Relaxed structures from a DFT study of the asymmetric 43.1° grain boundary (3 -15 5)/(13 -9 3) (Σ37) in bcc Mo

They can include metastable forms and reference structures, such as a clean host or a free molecule. Learned potentials proposed many of the starting structures, and made any amorphous part.

A form of the boundary (Mo303), relaxed in r2SCAN:
303
Lattice="9.9636 0 -0.0068 -0.9964 16.0349 -0.0124 1.2091 -6.7142 30.2227" pbc="T T T"
Mo 0.485 5.616 0.033
Mo 2.483 0.78 0.134
Mo 5.47 7.155 0.329
Mo 3.501 11.965 0.27
Mo 7.463 2.329 0.435
Mo 0.506 8.696 0.646
Mo 8.481 13.517 0.555
Mo 2.473 3.889 0.705
Mo 3.494 15.071 0.834
Mo 7.457 5.425 1.006
Mo 5.495 10.232 0.963
Mo 9.457 0.591 1.117
Mo 0.511 11.782 1.243
Mo 2.48 6.975 1.326
Mo 4.469 2.148 1.382
Mo 5.495 13.327 1.545
Mo 7.475 8.503 1.636
Mo 9.451 3.695 1.7
Mo 0.501 14.887 1.796
Mo 2.507 10.048 1.949
Mo 4.46 5.251 1.986
Mo 6.483 0.394 2.098
Mo 7.484 11.588 2.229
Mo 9.456 6.783 2.317
Mo 1.476 1.969 2.365
Mo 2.512 13.144 2.501
Mo 4.482 8.322 2.631
Mo 6.458 3.5 2.66
Mo 7.472 14.692 2.792
Mo -0.483 9.868 2.92
Mo 1.461 5.067 2.977
Mo 3.497 0.224 3.053
Mo 4.505 11.407 3.212
Mo 6.451 6.606 3.259
Mo 8.47 1.765 3.366
Mo -0.489 12.96 3.478
Mo 3.433 3.352 3.604
Mo 1.496 8.147 3.61
Mo 4.497 14.51 3.774
Mo 8.443 4.854 3.94
Mo 6.492 9.662 3.93
Mo 0.479 0.053 4.001
Mo 1.527 11.232 4.181
Mo 5.488 1.573 4.284
Mo 3.453 6.424 4.278
Mo 6.48 12.771 4.48
Mo 8.468 7.962 4.593
Mo 0.455 3.152 4.65
Mo 1.518 14.325 4.668
Mo 5.419 4.68 4.883
Mo 3.516 9.493 4.934
Mo 7.497 -0.181 5.051
Mo 8.484 11.017 5.142
Mo 2.494 1.443 5.232
Mo 0.464 6.238 5.273
Mo 3.526 12.625 5.447
Mo 7.453 2.925 5.602
Mo 5.492 7.753 5.613
Mo 8.43 14.132 5.695
Mo 2.357 4.594 5.932
Mo 0.549 9.322 5.854
Mo 4.533 -0.327 6.013
Mo 7.448 5.955 6.054
Mo 5.503 10.745 6.146
Mo 9.469 1.21 6.336
Mo 4.413 2.823 6.381
Mo 0.567 12.431 6.384
Mo 2.485 7.674 6.641
Mo 1.556 -0.536 6.696
Mo 5.432 13.956 6.772
Mo 7.464 9.074 7.017
Mo 9.178 4.269 7.075
Mo 4.448 5.882 7.157
Mo 2.7 10.955 7.195
Mo 6.572 0.978 7.256
Mo 7.553 12.107 7.28
Mo 1.49 2.622 7.462
Mo 9.604 7.4 7.536
Mo 2.387 13.977 7.747
Mo 6.144 3.754 7.916
Mo -0.313 10.494 7.946
Mo 8.486 -0.652 8.089
Mo 3.852 1.208 8.162
Mo 6.776 6.605 8.299
Mo 4.605 8.366 8.404
Mo -0.513 13.577 8.534
Mo 3.324 4.11 8.613
Mo 5.491 10.72 8.815
Mo 1.282 0.349 8.88
Mo 9.201 2.092 9.093
Mo 0.668 4.685 9.208
Mo 1.75 7.098 9.196
Mo 6.5 13.205 9.239
Mo 2.517 9.679 9.394
Mo 5.551 -1.114 9.536
Mo 3.587 12.369 9.517
Mo 6.509 1.323 9.805
Mo 7.658 3.969 9.89
Mo 8.69 6.409 9.953
Mo 9.551 8.896 10.007
Mo 0.696 11.538 10.108
Mo 2.578 -2.008 10.326
Mo 5.541 5.625 10.417
Mo 3.535 0.462 10.518
Mo 4.665 3.051 10.487
Mo 6.555 8.269 10.461
Mo 7.617 10.704 10.553
Mo 1.609 2.321 10.901
Mo 8.531 13.244 10.927
Mo 0.474 -0.313 11.083
Mo 2.605 4.807 11.134
Mo 3.627 7.339 11.102
Mo 4.577 9.898 11.211
Mo 7.511 -1.006 11.518
Mo 5.531 12.435 11.462
Mo 8.554 1.488 11.623
Mo 9.589 3.985 11.679
Mo 0.634 6.528 11.75
Mo 1.613 9.049 11.823
Mo 2.584 11.6 11.978
Mo 4.579 -1.885 12.111
Mo 5.569 0.653 12.243
Mo 6.576 3.219 12.308
Mo 7.568 5.763 12.34
Mo 8.573 8.268 12.418
Mo 9.567 10.799 12.521
Mo 1.598 -2.699 12.712
Mo 2.555 -0.133 12.842
Mo 3.572 2.396 12.906
Mo 4.595 4.931 12.935
Mo 5.585 7.479 12.975
Mo 6.591 10.004 13.077
Mo 7.561 12.536 13.254
Mo 9.539 -0.939 13.419
Mo 0.589 1.609 13.48
Mo 1.597 4.115 13.535
Mo 2.613 6.662 13.608
Mo 3.603 9.189 13.686
Mo 4.577 11.732 13.82
Mo 6.569 -1.748 13.973
Mo 7.556 0.804 14.074
Mo 8.566 3.336 14.149
Mo 9.574 5.852 14.205
Mo 0.608 8.384 14.272
Mo 1.599 10.91 14.395
Mo 3.586 -2.556 14.546
Mo 4.578 -0.015 14.675
Mo 5.563 2.522 14.761
Mo 6.573 5.056 14.807
Mo 7.579 7.587 14.865
Mo 8.571 10.117 14.965
Mo 9.561 12.665 15.09
Mo 1.585 -0.821 15.253
Mo 2.576 1.709 15.353
Mo 3.582 4.24 15.411
Mo 4.593 6.774 15.457
Mo 5.578 9.311 15.543
Mo 6.57 11.852 15.672
Mo 8.557 -1.614 15.823
Mo 9.547 0.912 15.946
Mo 0.582 3.444 16.013
Mo 1.59 5.96 16.069
Mo 2.599 8.493 16.144
Mo 3.587 11.044 16.245
Mo 5.579 -2.436 16.398
Mo 6.553 0.107 16.532
Mo 7.543 2.634 16.61
Mo 8.558 5.181 16.683
Mo 9.567 7.687 16.738
Mo 0.617 10.235 16.799
Mo 2.595 -3.24 16.964
Mo 3.565 -0.708 17.141
Mo 4.571 1.817 17.243
Mo 5.561 4.365 17.283
Mo 6.584 6.9 17.312
Mo 7.601 9.429 17.376
Mo 8.557 11.995 17.506
Mo 0.589 -1.503 17.697
Mo 1.582 1.028 17.8
Mo 2.588 3.533 17.878
Mo 3.58 6.077 17.91
Mo 4.587 8.643 17.975
Mo 5.577 11.181 18.107
Mo 7.572 -2.304 18.24
Mo 8.543 0.247 18.395
Mo 9.522 2.768 18.468
Mo 0.567 5.311 18.539
Mo 1.602 7.808 18.595
Mo 2.645 10.302 18.7
Mo 4.624 -3.139 18.756
Mo 5.578 -0.602 19.007
Mo 6.529 1.957 19.116
Mo 7.55 4.489 19.084
Mo 9.682 9.609 19.135
Mo 1.625 -3.948 19.291
Mo 8.547 6.975 19.317
Mo 2.539 -1.408 19.665
Mo 5.491 6.245 19.731
Mo 6.62 8.834 19.7
Mo 3.601 1.027 19.757
Mo 4.615 3.671 19.801
Mo 7.578 11.304 19.892
Mo 9.46 -2.242 20.11
Mo 0.605 0.4 20.21
Mo 1.466 2.887 20.265
Mo 2.497 5.327 20.328
Mo 3.647 7.973 20.413
Mo 6.569 -3.073 20.701
Mo 4.605 10.41 20.682
Mo 7.639 -0.383 20.824
Mo 3.656 -3.909 20.979
Mo 8.406 2.198 21.022
Mo 9.488 4.611 21.01
Mo 0.955 7.204 21.125
Mo 8.874 8.947 21.338
Mo 4.665 -1.424 21.403
Mo 6.832 5.186 21.605
Mo 10.669 -4.28 21.684
Mo 5.551 0.93 21.814
Mo 3.379 2.691 21.919
Mo 6.304 8.088 22.056
Mo 1.669 9.949 22.129
Mo 10.469 -1.198 22.272
Mo 4.012 5.542 22.302
Mo 7.768 -4.68 22.471
Mo 0.552 1.896 22.682
Mo 8.666 6.674 22.756
Mo 2.603 -2.811 22.938
Mo 7.456 -1.659 23.023
Mo 3.583 8.318 22.962
Mo 5.707 3.414 23.06
Mo 0.978 5.027 23.143
Mo 2.692 0.222 23.201
Mo 4.724 -4.66 23.446
Mo 8.599 9.832 23.522
Mo 7.67 1.622 23.577
Mo 9.589 -3.135 23.834
Mo 5.743 6.473 23.837
Mo 0.687 8.086 23.882
Mo 4.653 -1.449 24.072
Mo 2.708 3.341 24.164
Mo 5.623 9.624 24.205
Mo 7.799 4.702 24.286
Mo 9.607 -0.026 24.364
Mo 1.726 -4.836 24.523
Mo 4.663 1.543 24.605
Mo 2.702 6.371 24.616
Mo 6.629 -3.329 24.771
Mo 9.692 3.058 24.945
Mo 7.662 7.853 24.986
Mo 1.672 -1.721 25.076
Mo 2.658 9.477 25.167
Mo 6.64 -0.197 25.284
Mo 4.737 4.616 25.335
Mo 8.638 -5.029 25.55
Mo 1.688 1.334 25.625
Mo 9.7 6.144 25.568
Mo 3.675 -3.474 25.738
Mo 6.703 2.872 25.94
Mo 4.667 7.723 25.934
Mo 8.629 -1.936 26.037
Mo 9.676 9.243 26.217
Mo 3.664 -0.366 26.288
Mo 1.712 4.442 26.278
Mo 5.658 -5.214 26.443
Mo 8.659 1.149 26.608
Mo 6.723 5.944 26.614
Mo 10.645 -3.664 26.74
Mo 1.686 7.532 26.852
Mo 5.65 -2.111 27.006
Mo 3.705 2.69 26.959
Mo 8.695 4.229 27.241
Mo 6.658 9.072 27.165
Mo 10.639 -0.572 27.298
Mo 2.684 -5.396 27.426
Mo 5.674 0.974 27.587
Mo 3.698 5.796 27.558
Mo 7.644 -3.848 27.717
Mo 0.699 2.513 27.901
Mo 8.679 7.327 27.853
Mo 2.671 -2.292 27.989
Mo 3.673 8.902 28.12
Mo 5.695 4.045 28.232
Mo 7.649 -0.752 28.269
Mo 9.655 -5.591 28.422
Mo 0.705 5.601 28.518
Mo 2.68 0.793 28.582
Mo 4.661 -4.031 28.673
Mo 5.686 7.148 28.836
Mo 7.676 2.321 28.892
Mo 9.644 -2.486 28.975
Mo 0.699 8.705 29.101
Mo 2.698 3.871 29.212
Mo 4.661 -0.936 29.255
Mo 6.662 -5.775 29.384
Mo 7.683 5.407 29.513
Mo 9.65 0.6 29.572
Mo 1.675 -4.221 29.663
Mo 2.693 6.967 29.783
Mo 6.655 -2.669 29.948
Mo 4.685 2.141 29.889
Mo 7.673 8.516 30.084
Mo 9.671 3.68 30.185

A form of the boundary (Mo305), relaxed in r2SCAN:
305
Lattice="9.9636 0 -0.008 -0.9964 16.0349 0.0029 -0.6302 -0.081 30.4102" pbc="T T T"
Mo 5.005 13.617 0.096
Mo 8.942 3.96 0.222
Mo 6.985 8.779 0.154
Mo 0.001 15.177 0.346
Mo 3.952 5.524 0.5
Mo 2.021 10.34 0.485
Mo 5.978 0.67 0.631
Mo 8.958 7.058 0.826
Mo 7.001 11.877 0.764
Mo 0.974 2.238 0.91
Mo 2.012 13.44 1.061
Mo 5.946 3.768 1.177
Mo 3.993 8.598 1.152
Mo 6.978 14.982 1.34
Mo 8.999 10.152 1.434
Mo 0.959 5.335 1.5
Mo 2.981 0.501 1.616
Mo 4.013 11.691 1.743
Mo 5.952 6.876 1.765
Mo 7.957 2.042 1.88
Mo 8.989 13.261 2.029
Mo 2.921 3.613 2.14
Mo 1.012 8.424 2.119
Mo 3.985 14.787 2.316
Mo 7.944 5.127 2.439
Mo 6.008 9.941 2.44
Mo -0.008 0.32 2.62
Mo 1.032 11.53 2.707
Mo 4.969 1.845 2.81
Mo 2.961 6.698 2.787
Mo 6.005 13.055 3.014
Mo 7.985 8.24 3.099
Mo -0.042 3.424 3.172
Mo 0.984 14.655 3.296
Mo 4.914 4.951 3.387
Mo 3.033 9.777 3.446
Mo 6.993 0.086 3.58
Mo 8.009 11.299 3.649
Mo 1.955 1.68 3.837
Mo -0.028 6.505 3.773
Mo 3.04 12.914 3.977
Mo 6.945 3.197 4.101
Mo 5.009 8.024 4.109
Mo 7.969 14.457 4.278
Mo 0.068 9.589 4.353
Mo 1.863 4.86 4.452
Mo 6.956 6.227 4.541
Mo 5.032 11.015 4.643
Mo 3.003 16 4.571
Mo 8.935 1.492 4.847
Mo 3.907 3.093 4.909
Mo 0.079 12.711 4.904
Mo 2.014 7.949 5.129
Mo 4.936 14.218 5.29
Mo 6.987 9.333 5.507
Mo 8.661 4.56 5.56
Mo 6.076 1.243 5.741
Mo 3.966 6.165 5.654
Mo 2.218 11.192 5.682
Mo -0.065 15.874 5.654
Mo 7.09 12.342 5.755
Mo 0.976 2.91 5.981
Mo 9.154 7.666 6.031
Mo 1.932 14.216 6.192
Mo 5.669 4.045 6.402
Mo 9.159 10.737 6.436
Mo 3.294 1.514 6.683
Mo 6.33 6.887 6.783
Mo 4.151 8.624 6.897
Mo -0.982 13.852 7.006
Mo 2.868 4.397 7.133
Mo 5.042 10.974 7.291
Mo 7.106 15.893 7.296
Mo 8.963 2.286 7.543
Mo 0.234 4.969 7.664
Mo 1.304 7.354 7.678
Mo 6.041 13.476 7.658
Mo 2.067 9.927 7.863
Mo 4.074 15.189 7.942
Mo 3.154 12.61 7.973
Mo 6.092 1.616 8.245
Mo 7.252 4.196 8.325
Mo 8.247 6.658 8.426
Mo 9.1 9.147 8.485
Mo 0.262 11.79 8.553
Mo 1.121 14.313 8.697
Mo 4.256 3.325 8.946
Mo 5.112 5.895 8.894
Mo 6.114 8.523 8.937
Mo 3.125 0.732 8.969
Mo 7.176 10.966 9.012
Mo 0.13 0.033 9.242
Mo 1.202 2.517 9.258
Mo 8.105 13.5 9.347
Mo 2.178 5.083 9.608
Mo 3.192 7.606 9.57
Mo 4.138 10.165 9.684
Mo 5.101 12.699 9.899
Mo 6.115 15.286 9.938
Mo 8.158 1.713 10.018
Mo 9.171 4.237 10.122
Mo 0.204 6.801 10.215
Mo 1.173 9.315 10.298
Mo 2.147 11.874 10.411
Mo 3.162 14.406 10.525
Mo 5.159 0.913 10.663
Mo 6.176 3.481 10.744
Mo 7.149 6.022 10.793
Mo 8.137 8.536 10.889
Mo -0.83 11.06 10.978
Mo 0.161 13.619 11.107
Mo 2.135 0.123 11.242
Mo 3.16 2.668 11.335
Mo 4.185 5.208 11.385
Mo 5.154 7.75 11.445
Mo 6.158 10.273 11.538
Mo 7.134 12.802 11.678
Mo 0.183 1.853 11.84
Mo 8.136 15.354 11.784
Mo 1.179 4.378 11.963
Mo 2.182 6.937 12.071
Mo 3.164 9.461 12.148
Mo 4.145 11.992 12.272
Mo 5.151 14.548 12.389
Mo 7.16 1.057 12.479
Mo 8.154 3.596 12.566
Mo 9.148 6.124 12.653
Mo 0.174 8.657 12.745
Mo 1.154 11.183 12.843
Mo 2.154 13.727 12.958
Mo 4.153 0.237 13.066
Mo 5.154 2.788 13.165
Mo 6.155 5.337 13.25
Mo 7.147 7.865 13.329
Mo 8.131 10.389 13.433
Mo -0.837 12.923 13.543
Mo 0.161 15.472 13.642
Mo 2.163 1.985 13.75
Mo 3.165 4.53 13.843
Mo 4.16 7.055 13.927
Mo 5.148 9.579 14.015
Mo 6.143 12.112 14.115
Mo 7.144 14.658 14.226
Mo 9.141 1.17 14.324
Mo 0.172 3.708 14.415
Mo 1.168 6.248 14.516
Mo 2.164 8.777 14.613
Mo 3.152 11.312 14.711
Mo 4.152 13.852 14.814
Mo 6.154 0.37 14.914
Mo 7.152 2.915 15.014
Mo 8.145 5.453 15.113
Mo 9.138 7.979 15.197
Mo 0.168 10.505 15.297
Mo 1.16 13.043 15.396
Mo 2.158 15.588 15.496
Mo 4.16 2.106 15.596
Mo 5.161 4.646 15.699
Mo 6.149 7.18 15.797
Mo 7.144 9.71 15.894
Mo 8.14 12.249 15.995
Mo -0.828 14.788 16.085
Mo 1.168 1.3 16.183
Mo 2.17 3.846 16.295
Mo 3.164 6.379 16.395
Mo 4.152 8.903 16.483
Mo 5.148 11.428 16.566
Mo 6.15 13.973 16.66
Mo 8.152 0.486 16.768
Mo 9.15 3.035 16.867
Mo 0.181 5.569 16.977
Mo 1.165 8.093 17.081
Mo 2.158 10.621 17.16
Mo 3.159 13.17 17.245
Mo 4.159 15.721 17.344
Mo 6.158 2.231 17.452
Mo 7.158 4.775 17.566
Mo 8.138 7.301 17.664
Mo -0.836 9.834 17.757
Mo 0.159 12.362 17.844
Mo 1.153 14.901 17.93
Mo 3.162 1.41 18.021
Mo 4.168 3.966 18.138
Mo 5.148 6.497 18.262
Mo 6.131 9.021 18.339
Mo 7.133 11.58 18.447
Mo 0.176 0.604 18.625
Mo 8.13 14.105 18.569
Mo 1.179 3.155 18.732
Mo 2.155 5.685 18.871
Mo 3.159 8.208 18.964
Mo 4.128 10.75 19.024
Mo 5.152 13.29 19.075
Mo 6.178 15.835 19.168
Mo 8.151 2.339 19.303
Mo 9.143 4.898 19.431
Mo 0.175 7.422 19.52
Mo 1.164 9.936 19.617
Mo 2.136 12.476 19.666
Mo 3.153 15.045 19.747
Mo 5.151 1.552 19.885
Mo 6.166 4.084 19.998
Mo 7.139 6.643 20.112
Mo 8.109 9.157 20.194
Mo -0.859 11.721 20.288
Mo 0.154 14.245 20.392
Mo 2.198 0.672 20.472
Mo 3.212 3.259 20.511
Mo 4.175 5.793 20.725
Mo 5.12 8.352 20.84
Mo 6.134 10.875 20.802
Mo 0.207 2.458 21.062
Mo 7.11 13.44 21.151
Mo 8.183 15.925 21.168
Mo 1.136 4.992 21.398
Mo 5.187 15.226 21.441
Mo 2.198 7.435 21.473
Mo 3.2 10.063 21.516
Mo 4.056 12.632 21.464
Mo 7.192 1.645 21.713
Mo 8.05 4.168 21.856
Mo -0.788 6.811 21.924
Mo 0.065 9.3 21.984
Mo 1.06 11.762 22.085
Mo 2.22 14.342 22.165
Mo 5.158 3.347 22.437
Mo 4.239 0.769 22.468
Mo 6.245 6.031 22.546
Mo 7.008 8.604 22.731
Mo 8.078 10.989 22.746
Mo 2.272 2.482 22.751
Mo -0.65 13.672 22.867
Mo 1.207 0.065 23.114
Mo 3.271 4.984 23.118
Mo 5.445 11.561 23.276
Mo 9.294 2.106 23.404
Mo 4.162 7.334 23.512
Mo 1.982 9.07 23.626
Mo 5.018 14.444 23.727
Mo 9.117 5.221 23.965
Mo 2.644 11.913 24.007
Mo 6.38 1.742 24.218
Mo -0.841 8.292 24.379
Mo 7.336 13.048 24.429
Mo 1.222 3.616 24.655
Mo 6.095 4.766 24.727
Mo 2.236 14.715 24.669
Mo 8.377 0.084 24.756
Mo 4.347 9.793 24.755
Mo -0.349 11.398 24.85
Mo 1.325 6.625 24.902
Mo 3.376 1.739 25.119
Mo 6.298 8.009 25.28
Mo 8.234 3.247 25.505
Mo 4.406 12.865 25.501
Mo -0.623 14.466 25.563
Mo 5.309 -0.042 25.839
Mo 3.28 4.943 25.767
Mo 1.356 9.731 25.868
Mo 6.45 11.098 25.958
Mo 0.344 1.501 26.132
Mo 8.245 6.368 26.057
Mo 3.303 7.934 26.301
Mo 1.367 12.76 26.309
Mo 5.272 3.044 26.433
Mo 8.34 9.453 26.636
Mo 6.358 14.278 26.573
Mo 0.304 4.659 26.761
Mo 1.32 15.872 26.829
Mo 5.28 6.181 26.964
Mo 3.398 11.007 27.023
Mo 7.328 1.303 27.114
Mo 8.354 12.534 27.238
Mo 0.328 7.718 27.311
Mo 2.307 2.902 27.395
Mo 5.352 9.26 27.622
Mo 3.343 14.113 27.599
Mo 7.28 4.428 27.703
Mo 8.321 15.638 27.79
Mo 2.304 6.017 27.97
Mo 0.368 10.831 27.97
Mo 4.327 1.17 28.094
Mo 7.3 7.534 28.29
Mo 5.391 12.345 28.27
Mo -0.677 2.697 28.381
Mo 0.356 13.916 28.529
Mo 2.36 9.082 28.645
Mo 4.299 4.267 28.666
Mo 5.331 15.457 28.793
Mo 7.353 10.623 28.91
Mo -0.686 5.806 28.976
Mo 1.334 0.976 29.069
Mo 2.366 12.19 29.233
Mo 6.3 2.518 29.349
Mo 4.319 7.36 29.258
Mo 7.339 13.72 29.499
Mo 1.311 4.081 29.646
Mo -0.645 8.9 29.584
Mo 2.334 15.288 29.778
Mo 6.292 5.618 29.925
Mo 4.36 10.434 29.91
Mo 8.312 0.781 30.064
Mo -0.629 11.998 30.188
Mo 3.308 2.341 30.314
Mo 1.327 7.179 30.256
